Relaxed structures from a DFT study of these cases:
- a 2-atom Au cluster on Si(111), with one CH3 on each top Si atom
- a single Au adatom on Si(111), with one CH3 on each top Si atom
- a 3-atom Au cluster on Si(111), with one CH3 on each top Si atom
- a 4-atom Au cluster on Si(111), with one CH3 on each top Si atom
- a 5-atom Au cluster on Si(111), with one CH3 on each top Si atom
- a 6-atom Au cluster on Si(111), with one CH3 on each top Si atom

They can include metastable forms and reference structures, such as a clean host or a free molecule. Learned potentials proposed many of the starting structures, and made any amorphous part.

A slab (Au4C9H36Si54), relaxed in r2SCAN+rVV10 with the first 27 atoms held:
103
Lattice="11.531 0 0 -5.7655 9.9861 0 0 0 29.4" pbc="T T F"
H 1.919 1.111 2
H 5.762 1.111 2
H 9.606 1.111 2
H -0.003 4.44 2
H 3.841 4.44 2
H 7.684 4.44 2
H -1.925 7.769 2
H 1.919 7.769 2
H 5.762 7.769 2
Si 1.919 1.111 3.496
Si 5.762 1.111 3.496
Si 9.606 1.111 3.496
Si -0.003 4.44 3.496
Si 3.841 4.44 3.496
Si 7.684 4.44 3.496
Si -1.925 7.769 3.496
Si 1.919 7.769 3.496
Si 5.762 7.769 3.496
Si 3.841 0.002 4.28
Si 7.684 0.002 4.28
Si 11.528 0.002 4.28
Si 1.919 3.33 4.28
Si 5.762 3.33 4.28
Si 9.606 3.33 4.28
Si -0.003 6.659 4.28
Si 3.841 6.659 4.28
Si 7.684 6.659 4.28
Si 3.84 0.005 6.629
Si 7.687 0.004 6.628
Si 11.526 0.004 6.628
Si 1.918 3.33 6.629
Si 5.761 3.33 6.629
Si 9.603 3.325 6.627
Si -0.003 6.657 6.628
Si 3.84 6.66 6.629
Si 7.683 6.658 6.628
Si -0.005 2.223 7.412
Si 3.84 2.223 7.417
Si 7.68 2.221 7.418
Si -1.926 5.544 7.405
Si 1.919 5.55 7.412
Si 5.762 5.55 7.413
Si -3.848 8.879 7.406
Si -0.001 8.88 7.402
Si 3.841 8.879 7.414
Si -0.009 2.221 9.76
Si 3.838 2.225 9.767
Si 7.679 2.218 9.771
Si -1.925 5.524 9.755
Si 1.918 5.551 9.762
Si 5.762 5.552 9.762
Si -3.859 8.888 9.757
Si 0.016 8.891 9.751
Si 3.841 8.883 9.764
Si -1.919 7.762 10.465
Si 1.913 1.119 10.551
Si 5.754 1.114 10.567
Si 9.603 1.113 10.56
Si 0.003 4.436 10.56
Si 3.841 4.446 10.552
Si 7.676 4.437 10.562
Si 1.923 7.767 10.555
Si 5.759 7.768 10.557
C 1.89 1.121 12.446
C -1.871 7.746 12.407
C 5.748 1.092 12.469
C 9.602 1.115 12.464
C 0.001 4.446 12.464
C 7.674 4.43 12.466
C 3.845 4.463 12.456
C 1.928 7.773 12.46
C 5.758 7.773 12.462
H -2.947 7.563 12.655
H -1.486 8.727 12.707
H 0.881 0.981 12.838
H 4.447 3.637 12.848
H 4.256 5.396 12.845
H -1.234 6.938 12.76
H 2.331 8.71 12.848
H 2.511 0.323 12.863
H 6.357 0.274 12.859
H 10.214 0.303 12.86
H 4.739 0.984 12.877
H 8.59 0.993 12.854
H 6.149 2.022 12.877
H 2.278 2.054 12.862
H 10.001 2.052 12.855
H 0.603 3.629 12.866
H 8.312 3.634 12.855
H -1.011 4.338 12.859
H 2.834 4.344 12.851
H 6.667 4.266 12.854
H 0.416 5.379 12.853
H 8.035 5.375 12.879
H 2.539 6.958 12.85
H 6.354 6.952 12.865
H 0.921 7.654 12.864
H 4.744 7.664 12.852
H 6.167 8.706 12.858
Au -2.798 8.184 14.563
Au 3.72 2.801 15.233
Au 3.005 0.51 15.937
Au -3.698 8.268 16.942

A slab (Au4C9H36Si54), relaxed in r2SCAN+rVV10 with the first 27 atoms held:
103
Lattice="11.531 0 0 -5.7655 9.9861 0 0 0 29.4" pbc="T T F"
H 1.919 1.111 2
H 5.762 1.111 2
H 9.606 1.111 2
H -0.003 4.44 2
H 3.841 4.44 2
H 7.684 4.44 2
H -1.925 7.769 2
H 1.919 7.769 2
H 5.762 7.769 2
Si 1.919 1.111 3.496
Si 5.762 1.111 3.496
Si 9.606 1.111 3.496
Si -0.003 4.44 3.496
Si 3.841 4.44 3.496
Si 7.684 4.44 3.496
Si -1.925 7.769 3.496
Si 1.919 7.769 3.496
Si 5.762 7.769 3.496
Si 3.841 0.002 4.28
Si 7.684 0.002 4.28
Si 11.528 0.002 4.28
Si 1.919 3.33 4.28
Si 5.762 3.33 4.28
Si 9.606 3.33 4.28
Si -0.003 6.659 4.28
Si 3.841 6.659 4.28
Si 7.684 6.659 4.28
Si -0.002 0.002 6.624
Si 3.84 0 6.627
Si 7.679 -0.001 6.627
Si 1.925 3.331 6.624
Si 5.758 3.331 6.626
Si 9.606 3.331 6.626
Si -0.003 6.659 6.627
Si 3.841 6.657 6.626
Si 7.684 6.658 6.627
Si 0.002 2.224 7.4
Si 3.841 2.217 7.418
Si 7.682 2.22 7.402
Si -1.924 5.548 7.411
Si 1.92 5.548 7.41
Si 5.763 5.549 7.415
Si -3.848 8.877 7.408
Si -0.006 8.876 7.419
Si 3.842 8.878 7.401
Si 0.021 2.236 9.746
Si 7.665 2.227 9.749
Si 3.843 8.864 9.746
Si 3.845 2.219 9.767
Si -1.925 5.544 9.758
Si 1.924 5.548 9.756
Si 5.761 5.548 9.763
Si -3.851 8.878 9.754
Si -0.004 8.874 9.768
Si 9.613 1.118 10.461
Si -1.934 7.763 10.539
Si 1.921 7.763 10.546
Si 1.925 1.105 10.556
Si 5.762 1.103 10.568
Si 0.002 4.448 10.557
Si 3.842 4.437 10.557
Si 7.686 4.44 10.554
Si 5.764 7.767 10.556
C 9.633 1.174 12.404
C -1.983 7.743 12.443
C 1.941 7.762 12.443
C 1.909 1.095 12.462
C 5.769 1.118 12.47
C 0.018 4.447 12.461
C 3.843 4.435 12.46
C 7.688 4.428 12.46
C 5.747 7.765 12.461
H 8.939 0.331 12.653
H 10.673 1.021 12.714
H 9.248 2.136 12.739
H 1.292 0.281 12.85
H 1.033 4.327 12.842
H 5.159 6.93 12.847
H -2.655 6.967 12.813
H -0.98 7.549 12.849
H 2.953 7.655 12.838
H -2.321 8.709 12.829
H 5.208 0.277 12.888
H 2.916 0.963 12.863
H 6.78 1.043 12.878
H 1.516 2.033 12.859
H 5.327 2.037 12.859
H -0.588 3.636 12.869
H 3.236 3.616 12.851
H 7.12 3.582 12.851
H 4.855 4.313 12.851
H 8.704 4.366 12.854
H 7.237 5.34 12.855
H -0.374 5.384 12.862
H 3.44 5.368 12.857
H 1.34 6.948 12.853
H 6.756 7.681 12.867
H 1.523 8.684 12.855
H 5.308 8.682 12.863
Au 9.42 0.272 14.598
Au -0.543 8.387 15.033
Au 1.664 9.089 15.972
Au 3.987 9.649 17.05

A slab (Au4C9H36Si54, net moment 0.2 μB), relaxed in r2SCAN+rVV10 with the first 27 atoms held:
103
Lattice="11.531 0 0 -5.7655 9.9861 0 0 0 29.4" pbc="T T F"
H 1.919 1.111 2
H 5.762 1.111 2
H 9.606 1.111 2
H -0.003 4.44 2
H 3.841 4.44 2
H 7.684 4.44 2
H -1.925 7.769 2
H 1.919 7.769 2
H 5.762 7.769 2
Si 1.919 1.111 3.496
Si 5.762 1.111 3.496
Si 9.606 1.111 3.496
Si -0.003 4.44 3.496
Si 3.841 4.44 3.496
Si 7.684 4.44 3.496
Si -1.925 7.769 3.496
Si 1.919 7.769 3.496
Si 5.762 7.769 3.496
Si 3.841 0.002 4.28
Si 7.684 0.002 4.28
Si 11.528 0.002 4.28
Si 1.919 3.33 4.28
Si 5.762 3.33 4.28
Si 9.606 3.33 4.28
Si -0.003 6.659 4.28
Si 3.841 6.659 4.28
Si 7.684 6.659 4.28
Si 0 0 6.627
Si 7.686 0.001 6.629
Si 1.919 3.329 6.625
Si 5.765 3.328 6.626
Si 9.607 3.329 6.629
Si -3.842 6.66 6.625
Si -0.005 6.66 6.625
Si 3.842 6.659 6.625
Si -1.923 9.983 6.626
Si -0.001 2.217 7.413
Si 3.841 2.215 7.404
Si 7.686 2.22 7.417
Si -1.925 5.549 7.418
Si 1.916 5.551 7.403
Si 5.768 5.551 7.404
Si -3.846 8.877 7.421
Si -0.002 8.878 7.418
Si 3.844 8.877 7.413
Si 3.845 2.213 9.747
Si 1.914 5.553 9.745
Si 5.772 5.55 9.747
Si 0.001 2.218 9.76
Si 7.687 2.219 9.768
Si -1.922 5.546 9.768
Si -3.843 8.877 9.774
Si 0.002 8.877 9.768
Si 3.844 8.877 9.761
Si 3.841 4.44 10.499
Si 1.924 1.115 10.559
Si 5.764 1.112 10.56
Si 9.611 1.109 10.555
Si 0.002 4.435 10.552
Si 7.685 4.439 10.559
Si -1.92 7.766 10.562
Si 1.925 7.766 10.553
Si 5.762 7.763 10.558
C 0.001 4.426 12.448
C 3.84 4.439 12.392
C 1.931 1.127 12.468
C 5.749 1.121 12.466
C 9.612 1.104 12.459
C 7.675 4.444 12.466
C 5.759 7.742 12.467
C -1.923 7.778 12.466
C 1.942 7.765 12.45
H 10.217 0.284 12.847
H 4.73 1.026 12.845
H 8.6 0.985 12.849
H 0.633 3.629 12.846
H 4.446 3.624 12.793
H -1.007 4.278 12.842
H 2.83 4.332 12.794
H 4.242 5.373 12.792
H 6.361 6.912 12.844
H 2.561 6.956 12.845
H -1.534 8.724 12.848
H 2.332 8.705 12.845
H 2.533 0.304 12.859
H 6.336 0.293 12.869
H 0.919 1.023 12.863
H 10.017 2.038 12.853
H 2.346 2.063 12.853
H 6.164 2.052 12.857
H 8.253 3.606 12.862
H 6.657 4.364 12.855
H 0.37 5.368 12.861
H 8.115 5.364 12.857
H -1.295 6.978 12.873
H -2.933 7.644 12.858
H 0.942 7.622 12.868
H 4.744 7.626 12.854
H 6.17 8.669 12.871
Au -0.162 6.764 15.351
Au 1.994 5.513 15.518
Au 4.64 5.482 15.547
Au 3.36 3.248 15.577

A slab (Au4C9H36Si54, net moment 0.3 μB), relaxed in PBEsol with the first 27 atoms held:
103
Lattice="11.531 0 0 -5.7655 9.9861 0 0 0 29.4" pbc="T T F"
H 1.919 1.111 2
H 5.762 1.111 2
H 9.606 1.111 2
H -0.003 4.44 2
H 3.841 4.44 2
H 7.684 4.44 2
H -1.925 7.769 2
H 1.919 7.769 2
H 5.762 7.769 2
Si 1.919 1.111 3.496
Si 5.762 1.111 3.496
Si 9.606 1.111 3.496
Si -0.003 4.44 3.496
Si 3.841 4.44 3.496
Si 7.684 4.44 3.496
Si -1.925 7.769 3.496
Si 1.919 7.769 3.496
Si 5.762 7.769 3.496
Si 3.841 0.002 4.28
Si 7.684 0.002 4.28
Si 11.528 0.002 4.28
Si 1.919 3.33 4.28
Si 5.762 3.33 4.28
Si 9.606 3.33 4.28
Si -0.003 6.659 4.28
Si 3.841 6.659 4.28
Si 7.684 6.659 4.28
Si 3.842 -0.001 6.625
Si 7.685 0.001 6.626
Si 11.529 0.001 6.624
Si -1.924 3.331 6.626
Si 1.919 3.33 6.624
Si 5.763 3.33 6.625
Si -3.845 6.66 6.624
Si -0.004 6.66 6.624
Si 3.84 6.659 6.624
Si -0.002 2.219 7.409
Si 3.84 2.218 7.406
Si 7.685 2.221 7.412
Si -1.925 5.55 7.414
Si 1.917 5.55 7.408
Si 5.765 5.551 7.405
Si -3.847 8.879 7.415
Si -0.003 8.878 7.414
Si 3.842 8.878 7.409
Si 3.843 2.219 9.749
Si 5.766 5.55 9.748
Si -0.002 2.221 9.754
Si 7.686 2.221 9.758
Si -1.923 5.548 9.761
Si 1.915 5.551 9.752
Si -3.846 8.88 9.764
Si 0 8.877 9.762
Si 3.84 8.877 9.755
Si 9.608 1.11 10.548
Si 3.84 4.441 10.527
Si 1.921 1.117 10.553
Si 5.763 1.111 10.55
Si -0.001 4.437 10.551
Si 7.683 4.44 10.551
Si -1.923 7.768 10.555
Si 1.922 7.766 10.555
Si 5.761 7.767 10.55
C 9.608 1.105 12.449
C -0.013 4.416 12.446
C 3.842 4.433 12.422
C 1.924 1.121 12.459
C 5.756 1.119 12.453
C 7.678 4.445 12.454
C -1.938 7.796 12.458
C 1.944 7.772 12.45
C 5.761 7.75 12.455
H 2.558 0.31 12.848
H 10.251 0.301 12.84
H 8.592 0.946 12.842
H 4.733 0.988 12.839
H 6.144 2.073 12.843
H 9.982 2.062 12.846
H 0.655 3.635 12.842
H 4.473 3.623 12.823
H -1.025 4.221 12.832
H 2.827 4.296 12.83
H 6.655 4.328 12.848
H 4.225 5.381 12.836
H 8.089 5.39 12.844
H 6.402 6.938 12.835
H 2.602 6.98 12.847
H -2.954 7.622 12.846
H 4.744 7.591 12.848
H 2.308 8.736 12.839
H -1.591 8.772 12.83
H 6.378 0.305 12.856
H 0.906 0.977 12.852
H 2.308 2.077 12.855
H 8.293 3.623 12.851
H 0.315 5.377 12.88
H -1.27 7.025 12.889
H 0.945 7.592 12.884
H 6.139 8.703 12.859
Au -0.286 6.832 15.282
Au 1.855 5.589 15.575
Au 4.48 5.569 15.708
Au 3.194 3.335 15.754

A slab (Au4C9H36Si54, net moment 0.3 μB), relaxed in rev-vdW-DF2 with the first 27 atoms held:
103
Lattice="11.531 0 0 -5.7655 9.9861 0 0 0 29.4" pbc="T T F"
H 1.919 1.111 2
H 5.762 1.111 2
H 9.606 1.111 2
H -0.003 4.44 2
H 3.841 4.44 2
H 7.684 4.44 2
H -1.925 7.769 2
H 1.919 7.769 2
H 5.762 7.769 2
Si 1.919 1.111 3.496
Si 5.762 1.111 3.496
Si 9.606 1.111 3.496
Si -0.003 4.44 3.496
Si 3.841 4.44 3.496
Si 7.684 4.44 3.496
Si -1.925 7.769 3.496
Si 1.919 7.769 3.496
Si 5.762 7.769 3.496
Si 3.841 0.002 4.28
Si 7.684 0.002 4.28
Si 11.528 0.002 4.28
Si 1.919 3.33 4.28
Si 5.762 3.33 4.28
Si 9.606 3.33 4.28
Si -0.003 6.659 4.28
Si 3.841 6.659 4.28
Si 7.684 6.659 4.28
Si 7.684 0.002 6.637
Si 11.529 0.001 6.635
Si 1.918 3.33 6.635
Si 5.763 3.329 6.636
Si 9.606 3.331 6.637
Si -3.845 6.661 6.634
Si -0.005 6.66 6.634
Si 3.841 6.659 6.634
Si -1.924 9.985 6.634
Si -0.003 2.219 7.432
Si 3.84 2.217 7.427
Si 7.684 2.221 7.436
Si -1.926 5.55 7.436
Si 1.916 5.551 7.426
Si 5.766 5.551 7.426
Si -3.847 8.879 7.437
Si -0.003 8.879 7.437
Si 3.842 8.878 7.432
Si -0.003 2.22 9.787
Si 3.842 2.217 9.779
Si 7.684 2.221 9.794
Si -1.924 5.548 9.793
Si 1.913 5.552 9.776
Si 5.767 5.551 9.778
Si -3.846 8.879 9.797
Si -0.001 8.878 9.794
Si 3.84 8.878 9.787
Si 1.92 1.116 10.592
Si 5.761 1.112 10.593
Si 9.608 1.11 10.589
Si -0.001 4.437 10.586
Si 3.839 4.442 10.551
Si 7.682 4.441 10.594
Si -1.923 7.767 10.595
Si 1.922 7.767 10.589
Si 5.76 7.766 10.59
C 1.924 1.125 12.508
C 5.751 1.119 12.508
C 9.608 1.105 12.502
C -0.005 4.425 12.491
C 3.838 4.438 12.454
C 7.675 4.445 12.508
C -1.931 7.784 12.508
C 1.939 7.766 12.495
C 5.758 7.751 12.506
H 2.549 0.311 12.903
H 6.363 0.3 12.912
H 10.239 0.295 12.894
H 0.907 0.994 12.905
H 4.728 0.997 12.893
H 8.592 0.959 12.896
H 2.318 2.076 12.899
H 6.147 2.066 12.901
H 9.993 2.055 12.9
H 0.65 3.636 12.889
H 4.465 3.629 12.855
H 8.279 3.617 12.907
H -1.016 4.25 12.885
H 2.823 4.306 12.856
H 6.653 4.338 12.901
H 0.344 5.381 12.908
H 4.224 5.385 12.86
H 8.094 5.382 12.902
H 6.386 6.933 12.888
H -1.28 6.998 12.925
H 2.583 6.966 12.89
H -2.947 7.625 12.899
H 0.935 7.601 12.915
H 4.741 7.607 12.898
H -1.567 8.749 12.89
H 2.312 8.722 12.891
H 6.148 8.696 12.91
Au -0.201 6.791 15.51
Au 1.977 5.53 15.687
Au 3.353 3.241 15.801
Au 4.65 5.508 15.772

A slab (Au4C9H36Si54), relaxed in PBEsol with the first 27 atoms held:
103
Lattice="11.531 0 0 -5.7655 9.9861 0 0 0 29.4" pbc="T T F"
H 1.919 1.111 2
H 5.762 1.111 2
H 9.606 1.111 2
H -0.003 4.44 2
H 3.841 4.44 2
H 7.684 4.44 2
H -1.925 7.769 2
H 1.919 7.769 2
H 5.762 7.769 2
Si 1.919 1.111 3.496
Si 5.762 1.111 3.496
Si 9.606 1.111 3.496
Si -0.003 4.44 3.496
Si 3.841 4.44 3.496
Si 7.684 4.44 3.496
Si -1.925 7.769 3.496
Si 1.919 7.769 3.496
Si 5.762 7.769 3.496
Si 3.841 0.002 4.28
Si 7.684 0.002 4.28
Si 11.528 0.002 4.28
Si 1.919 3.33 4.28
Si 5.762 3.33 4.28
Si 9.606 3.33 4.28
Si -0.003 6.659 4.28
Si 3.841 6.659 4.28
Si 7.684 6.659 4.28
Si -0.001 0.004 6.623
Si 3.842 0.001 6.627
Si -1.922 3.331 6.624
Si 1.923 3.334 6.622
Si 5.762 3.331 6.625
Si -0.003 6.662 6.627
Si 3.843 6.658 6.624
Si 7.685 6.657 6.625
Si 1.912 9.984 6.628
Si 0.002 2.224 7.401
Si 3.84 2.22 7.405
Si 7.686 2.22 7.398
Si -1.923 5.549 7.405
Si 5.764 5.549 7.408
Si 1.92 5.552 7.404
Si -3.848 8.878 7.401
Si -0.008 8.877 7.428
Si 3.842 8.88 7.397
Si 0.021 2.234 9.75
Si 3.843 2.225 9.75
Si 7.669 2.228 9.744
Si 1.924 5.551 9.748
Si -3.854 8.88 9.746
Si 3.84 8.863 9.743
Si -1.925 5.542 9.752
Si 5.762 5.548 9.755
Si -0.006 8.879 9.784
Si 1.93 1.107 10.548
Si 9.612 1.115 10.469
Si 3.84 4.44 10.548
Si 7.684 4.441 10.548
Si -1.942 7.759 10.536
Si 1.923 7.765 10.55
Si 5.763 7.767 10.546
Si 5.758 1.12 10.555
Si 0.004 4.45 10.55
C 5.759 1.198 12.447
C 9.683 1.182 12.418
C -2.038 7.705 12.445
C 1.985 7.76 12.444
C 1.935 1.089 12.452
C 3.841 4.445 12.451
C 7.685 4.427 12.453
C 0.038 4.46 12.453
C 5.752 7.759 12.45
H 8.945 0.35 12.672
H 10.718 0.975 12.725
H 9.359 2.204 12.683
H 1.29 0.286 12.843
H 2.951 0.919 12.843
H 5.304 2.134 12.806
H 3.224 3.625 12.849
H 7.092 3.586 12.845
H 1.058 4.27 12.822
H 4.862 4.318 12.845
H 3.44 5.393 12.843
H -2.689 6.889 12.792
H 5.125 6.938 12.832
H -1.002 7.518 12.845
H 3.016 7.636 12.81
H -2.424 8.665 12.835
H 5.205 0.355 12.91
H 6.778 1.139 12.869
H 1.573 2.045 12.861
H -0.621 3.69 12.882
H 8.709 4.338 12.852
H -0.283 5.435 12.853
H 7.253 5.357 12.854
H 1.379 6.943 12.867
H 6.768 7.623 12.85
H 1.582 8.692 12.879
H 5.353 8.7 12.861
Au 8.913 0.774 14.573
Au -0.676 8.533 14.617
Au 1.131 9.648 15.934
Au 8.857 0.902 17.127

A slab (Au4C9H36Si54), relaxed in rev-vdW-DF2 with the first 27 atoms held:
103
Lattice="11.531 0 0 -5.7655 9.9861 0 0 0 29.4" pbc="T T F"
H 1.919 1.111 2
H 5.762 1.111 2
H 9.606 1.111 2
H -0.003 4.44 2
H 3.841 4.44 2
H 7.684 4.44 2
H -1.925 7.769 2
H 1.919 7.769 2
H 5.762 7.769 2
Si 1.919 1.111 3.496
Si 5.762 1.111 3.496
Si 9.606 1.111 3.496
Si -0.003 4.44 3.496
Si 3.841 4.44 3.496
Si 7.684 4.44 3.496
Si -1.925 7.769 3.496
Si 1.919 7.769 3.496
Si 5.762 7.769 3.496
Si 3.841 0.002 4.28
Si 7.684 0.002 4.28
Si 11.528 0.002 4.28
Si 1.919 3.33 4.28
Si 5.762 3.33 4.28
Si 9.606 3.33 4.28
Si -0.003 6.659 4.28
Si 3.841 6.659 4.28
Si 7.684 6.659 4.28
Si -0.003 0.003 6.634
Si 3.84 0.001 6.637
Si 7.68 -0.001 6.637
Si 1.926 3.332 6.634
Si 5.759 3.332 6.636
Si 9.606 3.332 6.636
Si -0.003 6.659 6.637
Si 3.842 6.657 6.636
Si 7.683 6.658 6.637
Si 0.002 2.225 7.418
Si 3.841 2.218 7.435
Si 7.681 2.22 7.422
Si -1.925 5.549 7.429
Si 1.919 5.549 7.428
Si 5.763 5.55 7.434
Si -3.849 8.879 7.426
Si -0.006 8.877 7.437
Si 3.841 8.879 7.422
Si 0.021 2.237 9.774
Si 3.845 2.22 9.794
Si 7.662 2.227 9.779
Si -1.927 5.546 9.786
Si 1.924 5.548 9.783
Si 5.76 5.548 9.792
Si -3.85 8.877 9.781
Si -0.007 8.873 9.797
Si 3.842 8.863 9.78
Si 9.612 1.12 10.496
Si 1.924 1.105 10.589
Si 5.759 1.103 10.602
Si 3.84 4.438 10.593
Si 7.683 4.441 10.591
Si -0.001 4.451 10.59
Si -1.935 7.763 10.578
Si 1.918 7.763 10.582
Si 5.765 7.767 10.592
C 1.913 1.102 12.505
C 5.767 1.12 12.513
C 9.649 1.191 12.452
C 3.839 4.439 12.507
C 7.684 4.429 12.507
C 0.008 4.461 12.504
C -1.994 7.758 12.49
C 1.938 7.759 12.487
C 5.757 7.759 12.506
H 8.967 0.339 12.724
H 10.701 1.05 12.745
H 9.257 2.163 12.776
H 1.287 0.287 12.898
H 5.197 0.278 12.936
H 2.927 0.962 12.905
H 6.787 1.038 12.918
H 1.525 2.051 12.902
H 5.33 2.051 12.902
H 3.225 3.617 12.902
H 7.107 3.58 12.902
H -0.616 3.656 12.916
H 1.027 4.328 12.894
H 4.858 4.315 12.903
H 8.707 4.36 12.907
H -0.375 5.415 12.895
H 3.435 5.381 12.905
H 7.236 5.351 12.907
H -2.639 6.95 12.866
H 1.327 6.941 12.896
H 5.155 6.924 12.893
H -0.987 7.62 12.925
H 2.958 7.64 12.88
H 6.775 7.655 12.906
H -2.388 8.714 12.866
H 1.526 8.69 12.903
H 5.332 8.686 12.919
Au 9.444 0.359 14.711
Au -0.566 8.378 15.287
Au 1.693 9.148 16.117
Au 4.023 9.777 17.201

A slab (Au5C9H36Si54, net moment 1 μB), relaxed in r2SCAN+rVV10 with the first 27 atoms held:
104
Lattice="11.531 0 0 -5.7655 9.9861 0 0 0 29.4" pbc="T T F"
H 1.919 1.111 2
H 5.762 1.111 2
H 9.606 1.111 2
H -0.003 4.44 2
H 3.841 4.44 2
H 7.684 4.44 2
H -1.925 7.769 2
H 1.919 7.769 2
H 5.762 7.769 2
Si 1.919 1.111 3.496
Si 5.762 1.111 3.496
Si 9.606 1.111 3.496
Si -0.003 4.44 3.496
Si 3.841 4.44 3.496
Si 7.684 4.44 3.496
Si -1.925 7.769 3.496
Si 1.919 7.769 3.496
Si 5.762 7.769 3.496
Si 3.841 0.002 4.28
Si 7.684 0.002 4.28
Si 11.528 0.002 4.28
Si 1.919 3.33 4.28
Si 5.762 3.33 4.28
Si 9.606 3.33 4.28
Si -0.003 6.659 4.28
Si 3.841 6.659 4.28
Si 7.684 6.659 4.28
Si 3.84 0.004 6.632
Si 7.679 0.003 6.631
Si 11.525 0.005 6.633
Si 1.915 3.333 6.633
Si 5.758 3.332 6.632
Si 9.603 3.332 6.632
Si -0.003 6.661 6.631
Si 3.836 6.662 6.633
Si 7.682 6.661 6.633
Si -0.009 2.225 7.43
Si 3.834 2.224 7.426
Si 7.679 2.222 7.421
Si -1.927 5.554 7.42
Si 1.914 5.553 7.429
Si 5.756 5.554 7.423
Si -3.85 8.883 7.423
Si -0.008 8.879 7.428
Si 3.834 8.883 7.424
Si -0.011 2.228 9.783
Si 3.834 2.226 9.777
Si 7.676 2.221 9.771
Si -1.92 5.561 9.77
Si 1.915 5.555 9.783
Si 5.754 5.553 9.775
Si -3.843 8.892 9.775
Si -0.007 8.881 9.781
Si 3.825 8.893 9.777
Si 7.685 4.447 10.543
Si 5.754 7.785 10.542
Si 1.91 1.122 10.582
Si 5.751 1.116 10.572
Si 9.595 1.123 10.585
Si -0.009 4.447 10.582
Si 3.832 4.443 10.581
Si -1.932 7.774 10.582
Si 1.912 7.773 10.585
C 7.685 4.435 12.447
C 1.903 1.11 12.486
C 5.747 1.108 12.475
C 9.579 1.124 12.492
C -0.017 4.446 12.486
C 3.821 4.429 12.483
C -1.936 7.766 12.486
C 1.919 7.777 12.491
C 5.751 7.791 12.463
H 8.298 3.622 12.841
H 6.659 4.29 12.808
H 6.391 6.963 12.801
H 4.728 7.646 12.824
H 2.508 0.289 12.874
H 6.372 0.301 12.864
H 10.175 0.301 12.891
H 0.889 0.996 12.873
H 4.74 0.974 12.875
H 8.562 1.022 12.88
H 2.31 2.041 12.885
H 6.136 2.047 12.876
H 9.99 2.055 12.887
H 0.594 3.631 12.877
H 4.439 3.621 12.88
H -1.028 4.326 12.877
H 2.81 4.298 12.872
H 0.385 5.382 12.879
H 4.211 5.364 12.893
H 8.056 5.375 12.86
H -1.312 6.958 12.873
H 2.533 6.964 12.884
H -2.943 7.627 12.883
H 0.909 7.654 12.887
H -1.549 8.706 12.882
H 2.316 8.717 12.878
H 6.145 8.727 12.861
Au 5.654 6.547 14.988
Au 6.434 4.064 15.244
Au 7.147 1.609 15.608
Au 5.433 5.448 17.352
Au 6.181 2.935 17.699

A slab (Au5C9H36Si54, net moment 1 μB), relaxed in r2SCAN+rVV10 with the first 27 atoms held:
104
Lattice="11.531 0 0 -5.7655 9.9861 0 0 0 29.4" pbc="T T F"
H 1.919 1.111 2
H 5.762 1.111 2
H 9.606 1.111 2
H -0.003 4.44 2
H 3.841 4.44 2
H 7.684 4.44 2
H -1.925 7.769 2
H 1.919 7.769 2
H 5.762 7.769 2
Si 1.919 1.111 3.496
Si 5.762 1.111 3.496
Si 9.606 1.111 3.496
Si -0.003 4.44 3.496
Si 3.841 4.44 3.496
Si 7.684 4.44 3.496
Si -1.925 7.769 3.496
Si 1.919 7.769 3.496
Si 5.762 7.769 3.496
Si 3.841 0.002 4.28
Si 7.684 0.002 4.28
Si 11.528 0.002 4.28
Si 1.919 3.33 4.28
Si 5.762 3.33 4.28
Si 9.606 3.33 4.28
Si -0.003 6.659 4.28
Si 3.841 6.659 4.28
Si 7.684 6.659 4.28
Si 3.841 0.004 6.631
Si 7.68 0.004 6.631
Si 11.526 0.005 6.633
Si 1.915 3.332 6.632
Si 5.76 3.332 6.632
Si 9.604 3.332 6.632
Si -0.006 6.659 6.631
Si 3.837 6.661 6.633
Si 7.682 6.661 6.633
Si -0.008 2.224 7.429
Si 3.835 2.223 7.423
Si 7.68 2.224 7.423
Si -1.93 5.553 7.426
Si 1.913 5.553 7.425
Si 5.757 5.553 7.425
Si -3.849 8.883 7.421
Si -0.007 8.878 7.425
Si 3.834 8.883 7.421
Si -0.008 2.228 9.782
Si 3.835 2.225 9.774
Si 7.679 2.227 9.775
Si -1.928 5.556 9.778
Si 1.911 5.554 9.777
Si 5.756 5.552 9.778
Si -3.84 8.893 9.773
Si -0.007 8.876 9.778
Si 3.825 8.893 9.773
Si 5.756 7.786 10.535
Si 1.912 1.122 10.582
Si 5.755 1.112 10.561
Si 9.597 1.123 10.582
Si -0.011 4.447 10.581
Si 3.829 4.444 10.572
Si 7.679 4.447 10.57
Si -1.932 7.773 10.582
Si 1.914 7.771 10.582
C 1.914 1.112 12.487
C 5.752 1.104 12.469
C 9.589 1.121 12.486
C -0.016 4.444 12.485
C 3.81 4.434 12.474
C 7.675 4.437 12.474
C -1.933 7.768 12.487
C 1.921 7.774 12.487
C 5.761 7.799 12.456
H 6.407 6.976 12.791
H 4.741 7.649 12.824
H 6.152 8.742 12.841
H 2.517 0.287 12.872
H 6.376 0.296 12.855
H 10.207 0.313 12.88
H 0.902 1.002 12.88
H 4.74 0.974 12.857
H 8.579 0.993 12.88
H 2.327 2.04 12.884
H 6.14 2.049 12.857
H 9.982 2.061 12.878
H 0.591 3.626 12.876
H 4.424 3.62 12.87
H 8.284 3.624 12.872
H -1.029 4.327 12.874
H 2.799 4.308 12.865
H 6.656 4.301 12.857
H 0.388 5.378 12.879
H 4.208 5.368 12.88
H 8.055 5.374 12.885
H -1.315 6.956 12.873
H 2.539 6.964 12.88
H -2.94 7.637 12.886
H 0.912 7.645 12.883
H -1.538 8.707 12.881
H 2.314 8.715 12.875
Au 5.714 6.755 15.043
Au 5.782 4.158 15.258
Au 5.79 1.602 15.609
Au 5.603 5.75 17.455
Au 5.644 3.12 17.771
